Relaxed structures: Fm-3m LaS(100) on P63/mmc MgMoN2(0001)

5 cells of LaS(100) on 12 of MgMoN2(0001), with [001] along [1-210]; the film is strained by +3.0% and −0.9% in the plane and −0.2% along its normal. The learned potential PET-MAD placed the film on the substrate, for up to three pairs of terminations. DFT then relaxed up to 6 Å on each side of the interface, with the rest of the substrate held and the rest of the film rigid, and the same atoms of each slab alone.

The interface (20 La, 60 Mg, 60 Mo, 120 N and 20 S atoms), relaxed in r2SCAN+rVV10:
280
Lattice="2.9063 5.0339 0 -14.5315 5.0339 0 0 0 50.4" pbc="T T F"
Mg 0.005 0.036 6.616
Mg -11.621 5.069 6.616
Mg -8.714 5.069 6.616
Mg -5.808 5.069 6.616
Mg -2.902 5.069 6.616
Mg 0.005 5.069 6.616
N -10.17 4.212 7.789
N -7.263 4.212 7.789
N -4.357 4.212 7.789
N -1.451 4.212 7.789
N 1.456 4.212 7.789
N -10.17 9.246 7.789
N -2.904 1.663 7.856
N 0.002 1.663 7.856
N -11.623 6.696 7.856
N -8.717 6.696 7.856
N -5.811 6.696 7.856
N -2.904 6.696 7.856
Mo -8.719 3.339 9.031
Mo -5.812 3.339 9.031
Mo -2.906 3.339 9.031
Mo 0 3.339 9.031
Mo -11.625 8.373 9.031
Mo -8.719 8.373 9.031
Mo -1.452 0.851 9.098
Mo -13.077 5.885 9.098
Mo -10.171 5.885 9.098
Mo -7.265 5.885 9.098
Mo -4.359 5.885 9.098
Mo -1.452 5.885 9.098
N -10.171 4.181 10.337
N -7.264 4.181 10.337
N -4.358 4.181 10.337
N -1.452 4.181 10.337
N 1.454 4.181 10.337
N -10.171 9.215 10.337
N -2.906 1.691 10.378
N 0.001 1.691 10.378
N -11.624 6.725 10.378
N -8.718 6.725 10.378
N -5.812 6.725 10.378
N -2.906 6.725 10.378
Mg -7.265 2.523 11.676
Mg -4.359 2.523 11.676
Mg -1.452 2.523 11.676
Mg 1.454 2.523 11.676
Mg -11.624 5.031 11.671
Mg -8.717 5.031 11.671
Mg -5.811 5.031 11.671
Mg -2.905 5.031 11.671
Mg 0.001 5.031 11.671
Mg -10.171 7.557 11.676
Mg -7.265 7.557 11.676
Mg -11.624 10.065 11.671
N -1.453 0.839 13.015
N -8.719 3.356 13.015
N -5.813 3.356 13.015
N -2.906 3.356 13.015
N 0 3.356 13.015
N -13.078 5.873 13.015
N -10.172 5.873 13.015
N -7.266 5.873 13.015
N -4.359 5.873 13.015
N -1.453 5.873 13.015
N -11.625 8.39 13.015
N -8.719 8.39 13.015
Mo -2.906 1.678 14.308
Mo 0 1.678 14.308
Mo -10.172 4.195 14.308
Mo -7.266 4.195 14.308
Mo -4.359 4.195 14.308
Mo -1.453 4.195 14.308
Mo 1.453 4.195 14.308
Mo -11.625 6.712 14.308
Mo -8.719 6.712 14.308
Mo -5.813 6.712 14.308
Mo -2.906 6.712 14.308
Mo -10.172 9.229 14.308
N -1.453 0.839 15.6
N -8.719 3.356 15.6
N -5.813 3.356 15.6
N -2.906 3.356 15.6
N 0 3.356 15.6
N -13.078 5.873 15.6
N -10.172 5.873 15.6
N -7.266 5.873 15.6
N -4.359 5.873 15.6
N -1.453 5.873 15.6
N -11.625 8.39 15.6
N -8.719 8.39 15.6
Mg 0 0 16.934
Mg -7.266 2.517 16.934
Mg -4.359 2.517 16.934
Mg -1.453 2.517 16.934
Mg 1.453 2.517 16.934
Mg -11.625 5.034 16.934
Mg -8.719 5.034 16.934
Mg -5.813 5.034 16.934
Mg -2.906 5.034 16.934
Mg 0 5.034 16.934
Mg -10.172 7.551 16.934
Mg -7.266 7.551 16.934
N -2.906 1.678 18.268
N 0 1.678 18.268
N -10.172 4.195 18.268
N -7.266 4.195 18.268
N -4.359 4.195 18.268
N -1.453 4.195 18.268
N 1.453 4.195 18.268
N -11.625 6.712 18.268
N -8.719 6.712 18.268
N -5.813 6.712 18.268
N -2.906 6.712 18.268
N -10.172 9.229 18.268
Mo -1.453 0.839 19.56
Mo -8.719 3.356 19.56
Mo -5.813 3.356 19.56
Mo -2.906 3.356 19.56
Mo 0 3.356 19.56
Mo -13.078 5.873 19.56
Mo -10.172 5.873 19.56
Mo -7.266 5.873 19.56
Mo -4.359 5.873 19.56
Mo -1.453 5.873 19.56
Mo -11.625 8.39 19.56
Mo -8.719 8.39 19.56
N -2.906 1.678 20.852
N 0 1.678 20.852
N -10.172 4.195 20.852
N -7.266 4.195 20.852
N -4.359 4.195 20.852
N -1.453 4.195 20.852
N 1.453 4.195 20.852
N -11.625 6.712 20.852
N -8.719 6.712 20.852
N -5.813 6.712 20.852
N -2.906 6.712 20.852
N -10.172 9.229 20.852
Mg 0 0 22.186
Mg -7.266 2.517 22.186
Mg -4.359 2.517 22.186
Mg -1.453 2.517 22.186
Mg 1.453 2.517 22.186
Mg -11.625 5.034 22.186
Mg -8.719 5.034 22.186
Mg -5.813 5.034 22.186
Mg -2.906 5.034 22.186
Mg 0 5.034 22.186
Mg -10.172 7.551 22.186
Mg -7.266 7.551 22.186
N -1.453 0.839 23.52
N -8.719 3.356 23.52
N -5.813 3.356 23.52
N -2.906 3.356 23.52
N 0 3.356 23.52
N -13.078 5.873 23.52
N -10.172 5.873 23.52
N -7.266 5.873 23.52
N -4.359 5.873 23.52
N -1.453 5.873 23.52
N -11.625 8.39 23.52
N -8.719 8.39 23.52
Mo -2.906 1.678 24.812
Mo 0 1.678 24.812
Mo -10.172 4.195 24.812
Mo -7.266 4.195 24.812
Mo -4.359 4.195 24.812
Mo -1.453 4.195 24.812
Mo 1.453 4.195 24.812
Mo -11.625 6.712 24.812
Mo -8.719 6.712 24.812
Mo -5.813 6.712 24.812
Mo -2.906 6.712 24.812
Mo -10.172 9.229 24.812
N -1.453 0.839 26.105
N -8.719 3.356 26.105
N -5.813 3.356 26.105
N -2.906 3.356 26.105
N 0 3.356 26.105
N -13.078 5.873 26.105
N -10.172 5.873 26.105
N -7.266 5.873 26.105
N -4.359 5.873 26.105
N -1.453 5.873 26.105
N -11.625 8.39 26.105
N -8.719 8.39 26.105
Mg -5.818 5.027 27.443
Mg -2.911 5.024 27.447
Mg 0.001 5.033 27.448
Mg -4.363 7.537 27.45
Mg 0.004 0.012 27.454
Mg -4.363 2.499 27.456
Mg -1.453 2.507 27.459
Mg 1.455 2.52 27.461
Mg -11.624 5.049 27.454
Mg -8.725 5.043 27.452
Mg -10.171 7.559 27.461
Mg -7.272 7.55 27.454
N -2.907 1.654 28.77
N 0.015 1.673 28.786
N -10.182 4.22 28.78
N -7.286 4.2 28.764
N -4.379 4.176 28.762
N -1.458 4.188 28.753
N 1.467 4.211 28.756
N -11.609 6.722 28.804
N -8.729 6.718 28.81
N -5.832 6.686 28.764
N -2.925 6.68 28.767
N -10.153 9.26 28.779
Mo -8.729 3.349 30.029
Mo -5.83 3.34 30.043
Mo -2.917 3.343 30.042
Mo 0.002 3.373 30.035
Mo -1.446 0.824 30.084
Mo -4.376 5.816 30.075
Mo -1.459 5.827 30.065
Mo -13.066 5.892 30.109
Mo -10.181 5.891 30.115
Mo -7.274 5.853 30.086
Mo -11.614 8.432 30.052
Mo -8.724 8.427 30.074
N -2.903 1.656 31.314
N -4.372 4.112 31.318
N -10.164 4.192 31.332
N -7.31 4.171 31.338
N -1.449 4.163 31.299
N 1.442 4.221 31.287
N -5.826 6.685 31.281
N -2.926 6.676 31.283
N -10.173 9.296 31.312
N 0.015 1.71 31.36
N -11.589 6.771 31.391
N -8.748 6.778 31.434
Mg -4.396 2.325 32.436
Mg 1.464 2.631 32.448
Mg -1.487 2.493 32.468
Mg -4.339 7.411 32.453
Mg -7.193 7.555 32.499
Mg -10.235 7.844 32.606
La -8.837 5.062 33.107
S -12.047 8.014 34.74
S -8.174 8.583 34.718
S -2.659 6.232 34.839
S -1.419 2.137 34.927
La -0.106 4.742 34.94
La -13.491 5.454 34.93
S -6.72 4.735 35.089
La -4.001 3.701 35.199
La -5.391 7.221 35.366
La -10.91 3.935 37.822
S -0.063 4.548 37.847
S -13.444 5.483 37.815
La -12.011 8.008 37.813
La -1.489 2.014 37.873
La -2.696 6.034 37.881
S -9.44 6.447 37.855
S -4.125 3.476 37.981
La -6.804 4.971 37.967
S -5.379 7.544 38.069
S -1.561 1.98 40.821
La -4.173 3.488 40.828
S -10.862 3.994 40.821
La -0.104 4.495 40.828
S -6.793 5 40.821
La -13.473 5.502 40.828
S -2.724 6.007 40.821
La -9.404 6.508 40.828
La -5.335 7.515 40.828
S -12.024 8.021 40.821
La -1.56 1.977 43.613
La -10.861 3.991 43.613
La -6.792 4.998 43.613
La -2.723 6.005 43.613
La -12.023 8.018 43.613
S -4.174 3.488 43.863
S -0.105 4.495 43.863
S -13.474 5.502 43.863
S -9.405 6.508 43.863
S -5.337 7.515 43.863

The strained slab of Fm-3m LaS(100) alone (20 La and 20 S atoms), relaxed in r2SCAN+rVV10:
40
Lattice="2.9063 5.0339 0 -14.5315 5.0339 0 0 0 22.4" pbc="T T F"
S -1.564 1.926 6.702
S -10.864 3.939 6.703
S -6.795 4.946 6.702
S -2.726 5.953 6.702
S -12.026 7.966 6.702
La -4.18 3.436 6.955
La -0.11 4.443 6.955
La -13.481 5.45 6.955
La -9.41 6.456 6.954
La -5.342 7.463 6.955
La -1.563 1.925 9.721
La -10.863 3.938 9.721
La -6.795 4.946 9.721
La -2.726 5.952 9.721
La -12.028 7.967 9.721
S -4.179 3.435 9.756
S -0.111 4.442 9.756
S -13.479 5.448 9.756
S -9.411 6.456 9.756
S -5.341 7.463 9.756
S -1.566 1.925 12.649
S -10.866 3.939 12.649
S -6.797 4.946 12.649
S -2.728 5.952 12.649
S -12.028 7.966 12.649
La -4.177 3.433 12.656
La -0.108 4.44 12.656
La -13.477 5.447 12.656
La -9.408 6.454 12.656
La -5.339 7.46 12.656
La -1.565 1.923 15.441
La -10.865 3.936 15.441
La -6.796 4.943 15.441
La -2.727 5.95 15.441
La -12.027 7.964 15.441
S -4.178 3.434 15.691
S -0.109 4.44 15.691
S -13.478 5.447 15.691
S -9.41 6.454 15.691
S -5.341 7.461 15.691
